Relaxed structures: amorphous Al55Zr34Si11 oxide

A learned potential made each cell by melting and quenching, and DFT then relaxed it at 0 K.

A cell of the glass, with its volume free (Al20O62Si4Zr12), relaxed in r2SCAN+rVV10:
98
Lattice="10.5612 0 0 0 10.5612 0 0 0 10.5612" pbc="T T T"
O 2.503 7.164 0.006
Zr 4.54 6.53 0.114
Al 9.438 4.494 0.174
O 0.133 8.322 0.316
O 1.407 1.958 0.438
O 5.322 4.498 0.413
O 0.522 4.969 0.572
O 6.113 10.436 0.698
Al 1.744 3.683 0.908
O 4.443 8.401 1.011
O 8.458 9.084 1.036
O 8.634 3.536 1.405
O 3.455 0.126 1.537
Zr 7.532 1.23 1.533
Zr 2.384 8.62 1.511
Al 2.03 1.05 1.838
Al 9.769 8.089 1.9
O 3.106 3.232 1.977
O 0.992 10.138 1.994
Al 4.864 4.082 2.11
O 4.123 5.877 2.05
O 5.926 2.41 2.251
O 9.147 6.432 2.336
Zr 5.041 9.861 2.444
O 0.963 7.405 2.542
O 0.558 3.553 2.558
Si 9.553 3.127 2.718
O 9.21 1.574 2.876
O 6.333 5.153 2.898
O 6.132 8.108 3.05
O 7.012 10.515 3.073
Al 5.269 6.564 3.201
Al 7.954 5.535 3.301
O 3.339 8.758 3.333
Zr 0.44 5.705 3.426
O 1.839 1.423 3.547
O 9.563 9.042 3.452
Al 2.563 3.102 3.735
O 9.119 4.261 3.856
O 2.168 4.955 3.934
Al 5.622 2.275 4.015
O 4.422 3.593 4.031
Zr 0.568 10.328 4.108
Zr 7.689 8.862 4.162
O 4.792 0.723 4.388
O 7.749 6.686 4.625
O 4.439 6.717 4.685
O 7.101 2.31 4.873
Al 3.259 8.108 5.008
O 10.467 6.479 5.279
O 1.417 8.925 5.281
O 10.087 0.759 5.406
O 2.404 3.056 5.507
Zr 3.536 5.072 5.62
O 6.575 9.828 5.648
Si 5.037 10.497 5.817
Zr 8.595 1.944 5.999
Al 8.844 6.749 5.982
O 2.519 6.804 6.038
O 4.059 9.277 6.007
O 8.761 8.507 6.104
Al 0.976 7.53 6.309
O 5.344 4.998 6.512
O 10.164 3.41 6.653
Al 1.322 3.207 6.805
O 5.187 0.832 7.151
O 2.417 4.564 7.468
O 8.815 5.857 7.461
Zr 7.514 9.364 7.482
O 7.776 2.979 7.554
O 6.704 7.254 7.578
O 8.338 0.627 7.682
Si 5.724 5.945 7.74
Al 9.01 4.185 7.806
O 0.594 7.353 7.984
O 1.826 2.415 8.346
O 4.448 3.009 8.74
Si 2.952 3.651 8.723
O 4.426 6.214 8.653
O 6.75 5.07 8.773
Al 8.271 1.882 9.039
O 6.123 9.59 8.974
Al 7.815 6.713 9.068
O 8.485 8.572 9.137
Zr 5.041 0.732 9.168
O 0.318 10.471 9.238
O 3.2 0.36 9.422
O 9.368 3.381 9.369
Al 1.572 1.01 9.464
Al 5.879 3.728 9.555
Zr 0.701 6.727 9.8
O 6.655 2.17 9.865
O 9.158 6.038 9.995
O 2.656 4.371 10.096
Al 9.621 9.71 10.164
O 8.683 0.765 10.402
O 6.554 7.228 10.37
Al 6.967 8.952 10.519

A cell of the glass, with its volume free (Al20O64Si4Zr13), relaxed in r2SCAN+rVV10:
101
Lattice="10.4732 0 0 0 10.4732 0 0 0 10.4732" pbc="T T T"
Zr 5.876 1.476 0.122
O 5.086 9.418 0.139
Zr 9.374 3.149 0.227
O 4.539 5.875 0.172
Zr 3.059 9.669 0.333
O 9.481 1.017 0.411
Al 2.74 5.928 0.468
O 3.697 1.2 0.631
O 8.847 5.195 0.648
Zr 9.629 7.01 0.847
O 0.777 3.183 0.997
Zr 7.121 9.119 0.963
O 7.08 7.143 1.182
O 1.165 5.88 1.379
Al 5.676 6.155 1.472
O 1.359 10.329 1.519
Al 10.075 0.049 1.714
O 2.966 4.189 1.719
O 9.239 8.976 1.721
O 6.851 0.498 1.813
Al 3.595 2.522 1.811
O 5.312 2.544 2.024
Si 1.333 4.346 1.981
O 6.443 4.751 2.097
O 8.822 3.327 2.239
Al 8.17 5.004 2.479
O 3.56 9.365 2.502
O 4.55 6.923 2.557
O 9.191 6.425 2.858
Al 2.327 0.056 2.963
O 6.086 9.024 3.149
O 2.903 1.676 3.322
Si 4.617 8.346 3.257
O 9.826 0.776 3.354
Al 6.177 3.436 3.357
O 0.805 4.24 3.461
Al 6.559 0.337 3.595
Al 8.94 2.351 3.678
O 7.217 2.029 3.902
O 7.406 4.563 4.248
O 1.519 9.711 4.238
Al 9.887 7.095 4.29
O 1.13 6.996 4.481
O 4.695 3.416 4.596
O 5.167 0.651 4.666
Al 10.378 10.245 4.737
Al 3.892 1.793 4.824
O 3.98 8.155 4.806
O 9.5 8.701 4.871
O 9.748 3.024 5.049
O 2.765 5.133 5.065
Al 2.165 8.255 5.089
O 7.498 10.278 5.104
Zr 0.824 4.879 5.377
O 9.383 5.905 5.487
Si 4.133 4.609 5.63
O 5.247 5.775 5.698
O 6.91 7.448 5.835
Al 8.009 8.785 5.796
Zr 7.45 5.387 6.077
O 0.214 0.635 6.2
Al 5.069 7.593 6.253
O 3.359 1.385 6.443
Zr 6.247 0.648 6.57
O 1.903 8.894 6.679
Zr 9.646 2.448 6.935
O 1.032 3.532 6.9
O 5.351 9.285 6.921
O 5.86 2.551 6.962
O 3.824 4.043 7.148
O 8.187 3.795 7.223
O 0.91 6.217 7.254
O 8.155 1.061 7.469
O 8.351 8.961 7.521
O 3.857 7.061 7.609
Zr 1.719 0.441 7.664
Al 4.197 2.326 7.928
O 6.318 5.118 7.975
O 8.484 6.397 8.035
Al 6.742 3.415 8.328
Al 10.098 5.783 8.395
Zr 1.819 7.737 8.391
Si 7.81 7.777 8.549
O 5.228 0.759 8.587
O 0.063 1.521 8.571
Al 1.58 3.642 8.626
O 2.544 2.142 8.694
Zr 4.522 5.417 8.677
Al 5.093 9.374 8.723
O 6.227 7.856 8.816
O 3.221 9.615 8.774
O 0.641 9.521 8.873
Zr 9.155 0.01 8.997
O 10.307 4.127 9.029
O 5.089 3.221 9.308
O 2.49 5.007 9.374
O 0.238 6.898 9.6
O 7.516 2.707 9.805
O 7.265 10.441 9.841
O 8.587 8.313 9.898
O 2.607 7.679 10.434

A cell of the glass, with its volume free (Al20O62Si4Zr12), relaxed in r2SCAN+rVV10:
98
Lattice="10.5507 0 0 0 10.5507 0 0 0 10.5507" pbc="T T T"
Zr 4.974 9.83 0.086
O 6.865 6.56 0.411
O 8.473 8.646 0.519
O 2.815 5.166 0.616
Zr 6.311 2.923 0.698
O 4.326 7.893 0.671
O 9.79 2.683 0.893
O 9.649 5.829 0.899
Zr 10.485 9.714 0.947
Al 2.979 1.133 1.088
Zr 1.018 6.179 1.123
O 4.986 1.142 1.164
O 1.188 0.721 1.306
O 4.89 4.138 1.298
Al 7.211 7.92 1.645
O 0.781 8.166 1.587
O 6.117 9.428 1.803
O 7.245 1.689 2.077
Al 3.141 4.116 2.105
O 7.209 4.193 2.224
Zr 0.571 2.455 2.357
O 1.303 4.321 2.353
O 9.328 10.462 2.417
O 2.854 2.322 2.494
O 3.392 10.062 2.496
Al 6.053 0.497 2.672
O 5.856 6.844 2.714
O 2.462 6.626 2.782
Zr 4.011 8.161 2.794
Al 5.791 5.031 2.899
Al 7.918 2.908 3.204
O 8.019 8.199 3.244
O 4.192 4.516 3.563
Si 8.595 9.726 3.617
O 9.568 2.882 3.751
O 7.317 0.027 4.136
O 5.09 1.038 4.08
Zr 3.017 0.945 4.158
O 0.97 1.373 4.187
Si 1.944 6.646 4.351
O 5.233 8.594 4.394
O 6.575 5.29 4.576
O 0.402 7.115 4.574
O 7.043 2.704 4.686
O 2.902 7.922 4.708
Zr 6.737 7.236 4.767
O 9.651 9.416 4.775
Al 10.269 2.121 5.207
Al 3.584 4.238 5.187
O 2.219 5.309 5.166
Al 6.366 1.076 5.385
O 3.101 2.589 5.492
Si 10.052 8.063 5.529
O 3.004 10.357 5.721
O 8.651 7.252 5.92
Al 6.635 3.889 5.985
O 9.256 1.102 6.201
Zr 4.061 8.776 6.211
O 0.595 3.066 6.406
O 4.883 4.556 6.375
O 5.817 10.129 6.537
O 5.766 7.283 6.595
O 6.217 2.214 6.807
O 7.851 4.695 6.936
O 0.192 8.659 6.872
Al 2.226 2.338 7.04
O 3.214 6.903 7.116
O 0.117 5.951 7.251
Al 4.738 6.035 7.311
Al 8.867 6.016 7.257
Al 0.625 4.324 7.638
Zr 9.835 0.253 7.829
O 1.222 0.97 7.902
O 3.632 1.519 7.925
O 2.343 3.949 7.967
O 2.909 9.153 8.047
Zr 1.531 7.568 8.065
O 8.222 9.41 8.139
Al 6.508 9.634 8.065
Al 5.334 1.8 8.218
Al 2.649 0.223 8.607
O 8.61 6.672 8.912
O 4.817 5.748 9.032
O 5.955 0.407 9.136
O 10.307 3.914 9.077
O 9.088 1.515 9.203
O 5.787 8.459 9.192
O 5.331 3.052 9.431
Al 8.89 8.358 9.401
O 10.486 9.22 9.417
Zr 3.497 4.041 9.682
O 1.357 6.694 9.729
Si 9.348 2.956 9.922
O 7.936 3.872 10.113
Al 5.363 6.975 10.109
O 3.121 10.473 10.272
Al 8.308 5.635 10.399
O 2.726 2.511 10.531

A cell of the glass, with its volume free (Al20O62Si4Zr12), relaxed in r2SCAN+rVV10:
98
Lattice="10.3911 0 0 0 10.3911 0 0 0 10.3911" pbc="T T T"
Zr 9.95 10.01 0.028
O 3.143 1.59 0.283
O 4.073 6.595 0.289
O 1.069 8.582 0.262
O 0.315 1.699 0.351
O 7.623 2.427 0.438
O 5.037 3.654 0.465
O 8.253 9.791 0.869
Al 0.993 4.71 1.044
Al 7.297 8.372 1.222
O 9.82 3.856 1.295
O 3.516 9.468 1.302
O 5.492 1.055 1.484
O 0.994 6.408 1.499
O 2.032 3.523 1.697
Zr 8.282 5.329 1.821
Zr 3.953 2.743 1.937
Al 4.532 6.043 1.876
O 8.431 7.357 2.135
Zr 1.785 8.334 2.062
O 0.625 10.176 2.056
O 6.246 5.83 2.34
Al 4.871 9.996 2.283
Zr 7.246 1.816 2.489
O 6.255 8.946 2.532
Zr 0.794 2.065 2.555
O 9.181 1.32 2.844
O 4.109 4.658 2.926
O 3.497 7.174 2.897
O 7.555 3.71 2.994
O 2.789 1.469 3.09
O 5.399 2.581 3.473
O 0.346 8.193 3.629
Al 9.987 10.188 3.556
O 9.163 5.61 3.672
Al 9.01 7.435 3.875
Zr 5.873 4.463 3.974
O 8.595 9.251 3.992
O 4.728 10.172 4.016
O 0.437 3.422 4.052
O 2.549 8.942 4.306
Si 3.663 7.698 4.442
O 0.803 0.809 4.48
O 7.114 0.935 4.681
Zr 6.661 9.254 4.685
O 5.187 7.648 4.83
Al 10.225 4.924 4.907
Zr 3.103 0.591 4.957
Al 1.171 7.938 5.227
O 7.669 7.445 5.296
O 10.304 6.678 5.511
Al 0.548 2.365 5.59
O 2.759 6.966 5.636
O 6.487 3.283 5.762
Si 6.412 1.68 5.944
O 2.392 2.311 5.915
O 5.564 5.48 5.911
O 4.945 1.044 6.226
O 0.098 4.002 6.361
O 9.731 1.523 6.492
Al 6.153 7.097 6.533
O 0.646 8.91 6.574
O 5.939 8.918 6.763
O 3.186 9.795 6.797
O 8.439 9.667 6.908
Al 5.875 4.277 7.14
Zr 9.132 7.782 7.06
Al 2.932 3.249 7.315
O 2.361 4.898 7.323
Si 8.716 0.781 7.436
O 7.193 1.47 7.385
Al 3.049 6.457 7.408
Al 4.819 10.044 7.547
O 7.517 6.556 7.658
O 4.595 3.302 7.846
Al 1.877 9.191 7.813
O 9.97 6.027 8.026
Al 0.578 4.372 8.08
O 4.752 6.696 8.051
O 1.607 2.78 8.383
O 1.993 7.491 8.361
O 6.857 4.189 8.585
Al 8.344 5.256 8.696
O 9.399 3.747 8.836
O 4.934 0.771 8.983
O 9.156 0.955 9.005
O 9.641 8.485 8.988
O 1.924 0.014 9.122
O 4.225 8.897 9.124
Zr 5.884 2.539 9.554
Si 4.902 7.464 9.58
Al 1.732 1.695 9.677
O 1.19 5 9.73
Zr 0.383 6.884 9.774
Al 3.655 10.339 10.084
Al 9.269 2.683 10.193
O 8.739 5.953 10.314
O 6.341 7.776 10.252

A cell of the glass, with its volume free (Al20O64Si4Zr13), relaxed in r2SCAN+rVV10:
101
Lattice="10.5976 0 0 0 10.5976 0 0 0 10.5976" pbc="T T T"
O 2.431 0.517 0.007
O 8.056 6.677 0.047
O 2.229 3.821 0.306
O 7.269 9.821 0.578
O 4.382 6.769 0.74
Zr 6.196 5.488 0.751
Si 4.878 2.386 1.241
O 0.931 9.591 1.205
O 10.513 5.132 1.346
O 4.826 9.744 1.337
O 6.209 1.436 1.393
O 9.234 8.37 1.466
O 5.169 3.912 1.63
O 2.335 5.814 1.723
Zr 3.021 10.202 1.795
O 0.607 2.63 1.885
Al 1.39 4.33 1.919
O 8.073 5.096 1.898
O 6.587 7.272 2.027
O 9.467 0.446 2.08
O 3.672 1.712 2.14
Si 3.477 6.836 2.107
Al 8.376 6.898 2.087
Si 10.149 9.558 2.106
Al 7.674 0.82 2.253
Al 6.2 9.061 2.266
O 2.771 8.21 2.61
O 8.243 2.398 2.722
Al 10.038 2.141 3.128
Al 7.97 4.028 3.336
O 4.357 6.111 3.296
O 7.034 10.215 3.271
O 2.267 3.912 3.484
O 10.485 9.202 3.611
O 8.261 7.082 3.838
O 5.368 8.419 3.761
O 2.798 10.458 3.817
Al 6.095 6.771 3.914
O 6.658 5.016 3.981
Zr 2.902 1.991 4.173
O 9.56 3.682 4.202
O 0.633 1.453 4.271
Al 3.546 4.871 4.251
Zr 1.549 8.617 4.481
O 4.8 1.111 4.869
O 4.306 3.462 4.91
O 0.455 6.783 4.991
Zr 4.796 9.719 5.147
Al 9.233 6.937 5.261
O 7.118 3.122 5.531
O 3.232 8.295 5.517
O 3.003 5.667 5.72
O 5.707 6.512 5.689
Al 5.47 2.465 5.823
Al 6.738 5 5.795
Al 0.764 0.917 5.949
O 8.495 5.461 6.07
O 1.254 9.83 6.101
O 2.227 2.029 6.189
Zr 9.27 3.565 6.231
Al 1.342 5.927 6.269
O 9.067 8.197 6.373
O 6.272 9.417 6.519
O 0.664 4.327 6.681
O 10.011 1.641 6.842
Al 4.4 5.982 6.938
O 3.944 10.027 7.091
O 5.655 4.619 7.191
Al 2.613 8.733 7.222
Al 7.825 8.963 7.174
Al 2.077 3.424 7.375
O 1.333 7.292 7.446
O 4.973 2.047 7.514
O 8.109 3.216 7.889
O 4.131 7.522 7.867
Al 5.324 8.857 8.047
O 2.967 4.83 8.074
O 8.522 10.058 8.371
Zr 3.573 0.781 8.622
O 6.926 8.116 8.57
Zr 8.97 1.44 8.708
O 2.051 2.266 8.691
O 2.157 9.683 8.668
Zr 6.156 3.328 8.801
O 10.222 5.876 8.977
Si 0.64 7.112 8.953
O 5.099 10.117 9.3
O 7.115 1.47 9.476
O 10.451 8.46 9.483
O 5.087 4.945 9.701
O 10.467 0.552 9.841
O 9.967 3.023 9.818
O 1.919 7 9.912
Zr 8.354 8.592 9.976
Al 1.006 9.816 9.98
Zr 3.132 5.436 10.093
O 4.691 2.061 10.209
O 7.331 4.113 10.296
Al 6.077 0.393 10.473
Zr 1.064 2.163 10.524
Zr 9.269 4.861 10.495

A cell of the glass, with its volume free (Al20O62Si4Zr12), relaxed in r2SCAN+rVV10:
98
Lattice="10.5221 0 0 0 10.5221 0 0 0 10.5221" pbc="T T T"
O 5.723 2.38 0.228
O 8.101 7.784 0.39
Al 7.302 1.66 0.578
O 2.08 5.574 0.569
O 4.616 9.999 0.697
O 2.205 0.137 0.931
O 0.384 7.289 0.968
Al 1.271 1.627 1.132
O 10.194 3.705 1.138
O 2.576 2.828 1.192
O 6.79 5.149 1.156
Al 0.216 5.438 1.215
Zr 6.321 8.971 1.164
Zr 9.576 8.785 1.324
Al 5.045 5.401 1.46
O 8.041 1.968 2.103
O 4.564 6.909 2.208
O 7.899 9.683 2.284
O 9.249 5.862 2.418
O 0.233 1.587 2.547
Al 9.481 2.804 2.475
Si 7.627 5.635 2.506
Zr 3.456 9.946 2.496
Al 3.476 2.879 2.747
O 4.132 4.489 2.65
O 1.102 5.256 2.798
O 7.011 7.088 2.912
O 4.369 1.364 2.964
O 2.484 8.204 3.144
O 5.327 9.243 3.089
Zr 2.837 6.193 3.228
O 10.186 9.198 3.234
O 1.969 0.049 3.656
O 7.229 4.581 3.671
O 9.792 3.721 4.014
Al 10.402 5.532 4.035
O 2.429 2.874 4.115
Zr 5.616 7.589 4.273
Zr 8.459 10.09 4.259
Al 5.112 1.001 4.495
Zr 0.978 1.641 4.524
O 6.841 0.905 4.706
Zr 1.13 8.907 4.711
O 1.192 6.591 4.852
Al 8.355 4.273 4.959
O 3.904 6.502 4.958
O 7.14 8.745 5.098
O 9.439 1.056 5.241
O 9.092 5.871 5.265
O 4.25 10.304 5.37
O 5.176 2.552 5.599
O 9.678 8.75 5.618
O 1.307 0.058 5.942
O 6.43 6.468 6.027
Al 6.828 1.93 6.152
O 8.112 3.122 6.234
O 0.723 2.56 6.295
Zr 8.304 7.546 6.339
O 2.404 8.377 6.394
O 2.985 4.279 6.569
Zr 2.444 6.424 6.591
Si 4.146 3.15 6.79
Al 9.599 2.034 6.868
Zr 3.046 10.395 6.952
O 0.654 5.301 7.199
O 3.496 1.822 7.386
Al 5.652 5.757 7.424
O 6.957 1.098 7.62
Al 1.248 3.622 7.564
O 5.308 3.977 7.693
O 4.205 6.698 7.868
O 9.534 0.535 8.129
O 7.573 8.722 8.068
O 10.045 3.178 8.196
O 9.118 6.837 8.165
Si 10.486 6.058 8.49
O 4.14 9.633 8.539
Al 7.747 10.426 8.564
O 6.831 5.785 8.734
O 1.243 7.056 8.715
O 1.753 0.022 8.835
O 2.083 3.63 9.064
Al 4.387 7.977 9.084
Si 0.208 0.331 9.262
Al 7.518 7.359 9.292
Zr 6.295 3.889 9.702
Al 9.827 3.347 9.916
O 10.171 5.216 9.851
O 8.085 2.94 10.017
O 5.85 7.822 9.99
Al 3.149 10.038 10.047
O 0.209 1.681 10.223
O 10.219 9.676 10.226
O 7.354 0.04 10.319
O 3.058 8.212 10.27
O 4.508 4.782 10.423
Al 1.738 7.149 10.392
Al 2.85 4.111 10.481
